Relaxed point defects in Ga4GeAs2S (I-42m)

Each is one defect in a periodic cell, named by the atoms that it adds and removes. Nearby atoms may have rearranged, and its site needn't be the most stable one. Unless it was free, the lattice is the bulk crystal's, which may come from another functional.

As in place of one Ge atom (As25Ga48Ge11S12, charge +1), relaxed in r2SCAN+rVV10:
96
Lattice="-8.4109 -8.4109 -5.6395 8.4109 -8.4109 -5.6395 5.6072 -5.6072 11.279" pbc="T T T"
Ga 1.416 -15.408 -9.85
As -0.014 -14.021 -8.469
Ga 1.426 -12.636 -7.046
S 0.001 -11.224 -5.652
S 0.001 -16.814 -5.638
Ge 2.81 -14.016 -5.642
S 5.62 -11.202 -5.645
Ge -2.789 -8.41 -5.639
Ge 2.789 -8.411 -5.639
Ga 4.179 -18.241 -4.233
Ga 1.421 -15.394 -4.238
Ga -1.414 -12.634 -4.243
Ga 4.19 -12.63 -4.236
Ga -4.171 -9.797 -4.249
Ga 1.41 -9.802 -4.243
Ga 6.997 -9.828 -4.212
Ga -1.411 -7.024 -4.237
Ga 4.172 -7.023 -4.249
As 2.803 -16.816 -2.816
As 0.002 -14.016 -2.817
As 5.608 -14.017 -2.817
As -2.803 -11.219 -2.821
As 2.801 -11.215 -2.823
As 8.43 -11.211 -2.827
As -5.609 -8.432 -2.826
As 0 -8.417 -2.816
As 5.612 -8.394 -2.83
As -2.805 -5.611 -2.819
As 2.799 -5.606 -2.816
Ga 1.388 -18.204 -1.401
Ga 4.216 -15.427 -1.396
Ga 1.386 -12.599 -1.399
Ga 6.991 -12.596 -1.402
Ga -1.391 -9.829 -1.4
Ga 4.229 -9.839 -1.411
Ga 9.826 -9.826 -1.381
Ga -4.224 -6.993 -1.402
Ga 1.388 -7.002 -1.4
Ga 6.993 -6.991 -1.391
Ga -1.385 -4.241 -1.391
Ga 4.22 -4.22 -1.405
S 2.817 -19.633 0.004
Ge 0.004 -16.82 0.003
Ge 5.612 -16.807 -0.002
S 2.796 -14.014 0.007
S 8.419 -14.006 -0.001
Ge 0.001 -11.21 -0.003
Ge 5.613 -11.211 -0.001
S -2.815 -8.419 0
S 2.815 -8.416 -0.012
Ge 0 -5.625 0.004
Ge 5.602 -5.602 0.004
S 2.79 -2.791 0
As 0 -0.002 0.001
Ga 4.224 -18.186 1.392
Ga 1.384 -15.438 1.403
Ga 6.993 -15.42 1.398
Ga -1.387 -12.601 1.384
Ga 4.221 -12.593 1.393
Ga 9.827 -12.587 1.406
Ga 1.391 -9.828 1.393
Ga 6.993 -9.826 1.4
Ga -1.396 -6.999 1.401
Ga 4.223 -6.997 1.395
Ga 1.387 -4.239 1.393
As 2.806 -16.818 2.825
As 8.409 -16.817 2.817
As -0.003 -14 2.829
As 5.606 -14.006 2.818
As 11.215 -14.031 2.829
As -2.789 -11.22 2.83
As 2.809 -11.209 2.822
As 8.411 -11.211 2.827
As 0.003 -8.412 2.816
As 5.608 -8.41 2.819
As 2.808 -5.612 2.821
Ga 4.2 -15.401 4.236
Ga 9.781 -15.402 4.247
Ga 1.438 -12.631 4.245
Ga 7.019 -12.623 4.243
Ga 12.601 -12.602 4.214
Ga -1.414 -9.783 4.243
Ga 4.194 -9.792 4.242
Ga 1.414 -7.022 4.239
Ga 7.03 -7.029 4.234
Ga 4.19 -4.19 4.238
S -0.01 -11.228 5.638
S 5.607 -11.203 5.65
Ge 2.794 -8.417 5.635
S 5.606 -5.613 5.636
Ge 2.808 -2.809 5.644
Ga 1.415 -9.796 7.046
Ga 7.032 -9.789 7.041
Ga 4.184 -7.025 7.027
As 5.59 -8.408 8.47
Ga 7.023 -7.021 9.848

S in place of one As atom (As23Ga48Ge12S13, charge +1), relaxed in r2SCAN+rVV10:
96
Lattice="-8.4109 -8.4109 -5.6395 8.4109 -8.4109 -5.6395 5.6072 -5.6072 11.279" pbc="T T T"
Ga 1.375 -15.464 -9.898
S 0.002 -14.017 -8.459
Ga 1.45 -12.642 -7.025
S 0 -16.802 -5.663
S 0.007 -11.231 -5.665
Ge 2.794 -14.061 -5.628
Ge -2.793 -13.978 -5.631
S -5.607 -11.208 -5.639
S 5.602 -11.224 -5.638
Ge -2.8 -8.407 -5.638
Ga 4.188 -18.24 -4.249
Ga 1.401 -15.413 -4.216
Ga -1.408 -12.611 -4.223
Ga 4.174 -12.634 -4.245
Ga -4.197 -9.779 -4.245
Ga 1.429 -9.796 -4.248
Ga 7.026 -9.822 -4.244
Ga -1.41 -7.025 -4.243
Ga 4.179 -7.021 -4.243
As 2.804 -16.831 -2.814
As 0.002 -14.009 -2.806
As 5.593 -14.033 -2.819
As -2.813 -11.199 -2.816
As 2.818 -11.204 -2.82
As 8.411 -11.228 -2.821
As -5.623 -8.394 -2.8
As 0.005 -8.418 -2.825
As 5.627 -8.398 -2.84
As -2.797 -5.607 -2.82
As 2.796 -5.606 -2.82
Ga 1.388 -18.207 -1.391
Ga -1.385 -15.433 -1.393
Ga 4.214 -15.449 -1.388
Ga 1.399 -12.591 -1.395
Ga 6.983 -12.607 -1.404
Ga -1.378 -9.83 -1.401
Ga 4.241 -9.82 -1.395
Ga 9.823 -9.841 -1.399
Ga -4.202 -6.991 -1.396
Ga 1.386 -6.999 -1.401
Ga 6.965 -6.988 -1.381
Ga -1.379 -4.224 -1.396
Ga 4.202 -4.222 -1.398
S 2.824 -19.627 0.021
Ge 5.645 -16.827 -0.006
S -2.804 -14.015 0
S 2.809 -14.018 0.001
S 8.415 -14.019 -0.012
Ge 0.006 -11.213 -0.001
Ge 5.611 -11.219 0.003
S -2.802 -8.413 -0.004
S 2.814 -8.409 -0.007
Ge 0.001 -5.615 0
Ga 4.227 -18.179 1.382
Ga 1.398 -15.444 1.393
Ga 6.994 -15.412 1.393
Ga -1.373 -12.607 1.391
Ga 4.214 -12.592 1.402
Ga 9.823 -12.597 1.394
Ga 1.393 -9.826 1.392
Ga 6.992 -9.827 1.398
Ga -1.386 -6.994 1.398
Ga 4.242 -7.001 1.385
Ga 1.39 -4.23 1.393
As 2.818 -16.839 2.839
As 8.397 -16.837 2.799
As 0.014 -14.023 2.821
As 5.609 -14.006 2.819
As 11.195 -14.029 2.814
As -2.802 -11.223 2.81
As 2.803 -11.207 2.829
As 8.417 -11.211 2.821
As 0.004 -8.412 2.814
As 5.617 -8.408 2.82
As 2.821 -5.612 2.806
Ga -1.407 -15.389 4.247
Ga 4.197 -15.394 4.237
Ga 9.785 -15.417 4.245
Ga 1.419 -12.633 4.243
Ga 7.026 -12.619 4.241
Ga 12.614 -12.629 4.218
Ga -1.409 -9.809 4.221
Ga 4.196 -9.793 4.24
Ga 1.429 -7.029 4.228
Ga 4.19 -4.191 4.236
Ge 8.41 -14.015 5.631
Ge 13.978 -14.016 5.63
S 5.61 -11.206 5.645
Ge 2.81 -8.408 5.636
Ge 8.413 -8.412 5.644
Ge 2.804 -2.809 5.638
S -0.02 -11.217 5.661
Ga 1.433 -9.8 7.032
Ga 7.021 -9.782 7.046
Ga 4.19 -7.023 7.038
As 5.606 -8.396 8.477

As in place of one S atom (As25Ga48Ge12S11, charge -1), relaxed in r2SCAN+rVV10:
96
Lattice="-8.4109 -8.4109 -5.6395 8.4109 -8.4109 -5.6395 5.6072 -5.6072 11.279" pbc="T T T"
Ge -0.003 -16.816 -11.264
Ga 1.385 -15.436 -9.861
As -0.016 -14.006 -8.467
Ga 1.408 -18.228 -7.03
Ga -1.407 -15.412 -7.029
Ga 1.417 -12.655 -7.031
Ge 2.813 -14.01 -5.61
S -0.006 -11.221 -5.641
S 5.625 -11.198 -5.643
Ge 2.789 -8.425 -5.634
Ga 4.201 -12.614 -4.252
Ga 4.168 -18.244 -4.242
Ga 1.407 -15.416 -4.25
Ga -1.424 -12.649 -4.243
Ga -4.18 -9.793 -4.25
Ga 1.417 -9.816 -4.235
Ga 7.03 -9.788 -4.216
Ga -1.427 -7.031 -4.24
Ga 4.175 -7.032 -4.249
As 2.814 -16.808 -2.809
As 0.014 -14.007 -2.813
As 5.608 -14.008 -2.819
As -2.806 -11.222 -2.821
As 2.808 -11.219 -2.808
As 8.429 -11.226 -2.826
As -5.593 -8.428 -2.827
As -0.004 -8.423 -2.822
As 5.594 -8.392 -2.824
As -2.81 -5.612 -2.817
As 2.796 -5.605 -2.823
Ga 4.23 -15.435 -1.399
Ga 1.377 -12.595 -1.39
Ga 6.994 -12.586 -1.399
Ga -1.395 -9.834 -1.395
Ga 4.24 -9.833 -1.396
Ga -4.241 -6.992 -1.394
Ga 1.383 -7.002 -1.407
Ga -1.389 -4.225 -1.399
Ga 4.204 -4.211 -1.39
Ge 5.615 -16.809 0
S 2.784 -14.034 -0.001
S 8.413 -14.012 0.003
Ge -0.002 -11.207 0.01
Ge 5.598 -11.23 0.025
S -2.81 -8.412 0.002
S 2.805 -8.413 -0.004
As 8.408 -8.413 0.002
Ge 0 -5.619 -0.009
Ge 5.596 -5.598 -0.024
S 2.787 -2.792 -0.001
Ga 4.229 -18.196 1.387
Ga 1.369 -15.448 1.397
Ga 7.002 -15.437 1.404
Ga -1.393 -12.596 1.401
Ga 4.201 -12.614 1.385
Ga 9.828 -12.578 1.399
Ga 1.382 -9.82 1.404
Ga 6.999 -9.823 1.391
Ga -1.394 -6.989 1.397
Ga 4.238 -6.992 1.394
Ga 1.378 -4.234 1.393
As 2.798 -16.825 2.818
As 8.407 -16.825 2.839
As -0.008 -14.019 2.821
As 5.601 -14.02 2.812
As 11.211 -14.01 2.821
As -2.81 -11.214 2.825
As 2.799 -11.217 2.822
As 8.392 -11.228 2.835
As -0.004 -8.402 2.825
As 5.591 -8.431 2.827
As 2.809 -5.612 2.819
Ga 4.193 -15.409 4.232
Ga 9.8 -15.4 4.243
Ga 1.412 -12.633 4.241
Ga 7.021 -12.648 4.246
Ga -1.42 -9.795 4.241
Ga 4.175 -9.791 4.25
Ga 9.796 -9.797 4.224
Ga 1.417 -7.018 4.245
Ga 7.03 -7.033 4.215
Ga 12.629 -12.633 4.251
Ga 4.2 -4.205 4.252
Ge 2.808 -14.024 5.627
S -0.001 -11.213 5.64
S 5.598 -11.22 5.64
S 11.208 -11.211 5.641
Ge 8.404 -8.419 5.627
S 5.62 -5.626 5.643
Ge 2.811 -2.814 5.615
Ge 2.789 -8.415 5.651
Ga 1.407 -9.794 7.05
Ga 7.019 -9.795 7.032
Ga 4.181 -7.025 7.041
As 5.603 -8.412 8.461
Ga 6.978 -6.984 9.884

Ge in place of one As atom (As23Ga48Ge13S12, charge -1), relaxed in r2SCAN+rVV10:
96
Lattice="-8.4109 -8.4109 -5.6395 8.4109 -8.4109 -5.6395 5.6072 -5.6072 11.279" pbc="T T T"
Ga 1.379 -15.393 -9.847
Ge -0.001 -14.019 -8.46
Ga -1.372 -15.393 -7.067
Ga 1.372 -12.642 -7.072
Ga 1.419 -18.229 -7.037
Ga -4.168 -12.634 -7.042
Ge 2.8 -13.988 -5.657
S -0.005 -11.199 -5.621
S 5.609 -11.207 -5.642
Ge -8.38 -8.407 -5.618
Ge -2.808 -8.415 -5.641
Ge 2.804 -8.418 -5.631
Ga 1.43 -15.396 -4.26
Ga -1.427 -12.642 -4.257
Ga 4.186 -18.239 -4.237
Ga 4.19 -12.634 -4.246
Ga -4.186 -9.804 -4.236
Ga 1.405 -9.793 -4.237
Ga 7.02 -9.772 -4.237
Ga -1.429 -7.024 -4.241
Ga 4.195 -7.028 -4.244
As 2.801 -16.816 -2.821
As -0.002 -14.025 -2.828
As 5.612 -14.009 -2.816
As -2.798 -11.225 -2.82
As 2.79 -11.221 -2.821
As 8.409 -11.204 -2.819
As -5.601 -8.423 -2.83
As -0.005 -8.402 -2.81
As 5.596 -8.412 -2.799
As -2.812 -5.606 -2.82
As 2.809 -5.606 -2.82
Ga 4.234 -21.048 -1.375
Ga 4.23 -15.436 -1.4
Ga -4.224 -12.596 -1.397
Ga 1.375 -12.606 -1.404
Ga 6.999 -12.595 -1.398
Ga -1.392 -9.828 -1.397
Ga 4.21 -9.836 -1.407
Ga -4.24 -6.994 -1.402
Ga 1.387 -6.985 -1.398
Ga -1.392 -4.22 -1.401
Ge 5.578 -16.829 0.017
S 2.798 -14.018 -0.003
S 8.409 -14.016 0.006
Ge -0.004 -11.217 0
Ge 5.603 -11.214 -0.003
Ge 11.211 -11.212 0.001
S -2.805 -8.408 0.002
S 2.798 -8.411 0.002
S 8.409 -8.428 0.021
Ge -0.002 -5.603 0
Ge 5.61 -5.638 -0.013
S 2.806 -2.807 -0.003
Ga 4.231 -18.251 1.429
Ga 6.99 -15.454 1.402
Ga 1.375 -15.431 1.403
Ga -1.395 -12.589 1.405
Ga 4.227 -12.605 1.394
Ga 9.831 -12.599 1.403
Ga 1.378 -9.829 1.401
Ga 6.99 -9.833 1.399
Ga -1.388 -6.987 1.4
Ga 4.212 -6.98 1.401
Ga 1.38 -4.214 1.399
As 2.799 -16.813 2.805
As 8.418 -16.815 2.838
As -0.011 -14.013 2.82
As 5.603 -14.026 2.823
As 11.228 -14.007 2.825
As -2.807 -11.209 2.832
As 2.807 -11.22 2.814
As 8.401 -11.221 2.823
As -0.006 -8.409 2.824
As 5.599 -8.411 2.818
As 2.793 -5.603 2.83
Ga 4.183 -15.413 4.244
Ga 9.803 -15.396 4.233
Ga 1.417 -12.63 4.238
Ga 7.024 -12.646 4.243
Ga 4.185 -9.797 4.239
Ga 9.793 -9.8 4.233
Ga 1.412 -7.025 4.247
Ga 7.025 -7.027 4.235
Ga -1.425 -9.787 4.258
S 0.017 -11.21 5.619
S 5.604 -11.218 5.635
S 11.195 -11.213 5.619
Ge 2.801 -8.414 5.642
Ge 8.41 -8.411 5.636
S 5.607 -5.607 5.638
Ga 1.405 -9.789 7.04
Ga 7.027 -9.8 7.034
Ga 4.185 -7.025 7.037
As 5.607 -8.418 8.453
Ga 6.984 -6.997 9.882
